Relaxed structures from a DFT study of the aqueous oxidation of the Si-H bond of SiH(SiH3)2-H (a cluster model of silicon) by H2SO5; 3 further explicit waters, its parts already together, one-step oxidation

They can include metastable forms and fragments. Learned potentials proposed many of the starting structures.

The reactants' complex (16 H, 8 O, 1 S and 3 Si atoms, singlet), relaxed in B3LYP-D4 in a continuum of water:
28
pbc="F F F"
Si 0.917 -1.918 -1.411
Si 2.227 0.013 -1.712
Si 1.068 1.709 -2.863
H 3.442 -0.351 -2.494
O -1.997 0.458 -0.651
O -0.682 0.817 -0.196
S -0.745 2.132 0.82
O 0.659 2.178 1.187
O -1.638 1.737 1.912
O -1.24 3.246 0.049
O -2.309 -1.792 0.899
O -1.085 -0.64 2.886
O 1.409 -0.327 2.485
H -0.331 -1.847 -2.214
H 0.547 -2.093 0.017
H 1.667 -3.13 -1.839
H 2.693 0.509 -0.391
H -0.311 1.281 -3.21
H 1.776 2.027 -4.134
H 0.996 2.955 -2.06
H -2.168 -0.365 -0.119
H 1.382 0.53 2.01
H -1.909 -2.588 0.51
H -3.225 -2.036 1.109
H -1.513 -1.208 2.161
H -1.363 0.3 2.652
H -0.057 -0.639 2.746
H 1.788 -0.957 1.85

The products' complex (16 H, 8 O, 1 S and 3 Si atoms, singlet), relaxed in B3LYP-D4 in a continuum of water:
28
pbc="F F F"
Si -0.656 -2.947 0.849
Si 1.23 -1.545 0.826
Si 3.15 -2.559 -0.074
H 0.891 1.491 0.933
O 0.729 2.331 1.412
O 0.879 -0.104 -0.047
S 0.374 -0.074 -1.579
O 0.655 1.29 -2.004
O 1.155 -1.091 -2.261
O -1.052 -0.386 -1.516
O -2.771 0.568 0.405
O -1.131 3.378 -1.804
O -1.668 2.863 0.646
H -0.373 -4.065 1.787
H -0.913 -3.506 -0.501
H -1.857 -2.21 1.32
H 1.497 -0.999 2.178
H 4.066 -1.52 -0.612
H 3.847 -3.3 1.012
H 2.799 -3.519 -1.149
H 0.826 2.113 2.352
H -0.521 2.625 -1.985
H -2.706 -0.006 1.185
H -2.179 0.158 -0.269
H -1.515 3.123 -0.339
H -1.881 3.257 -2.408
H -0.732 2.683 1.024
H -2.143 1.95 0.618
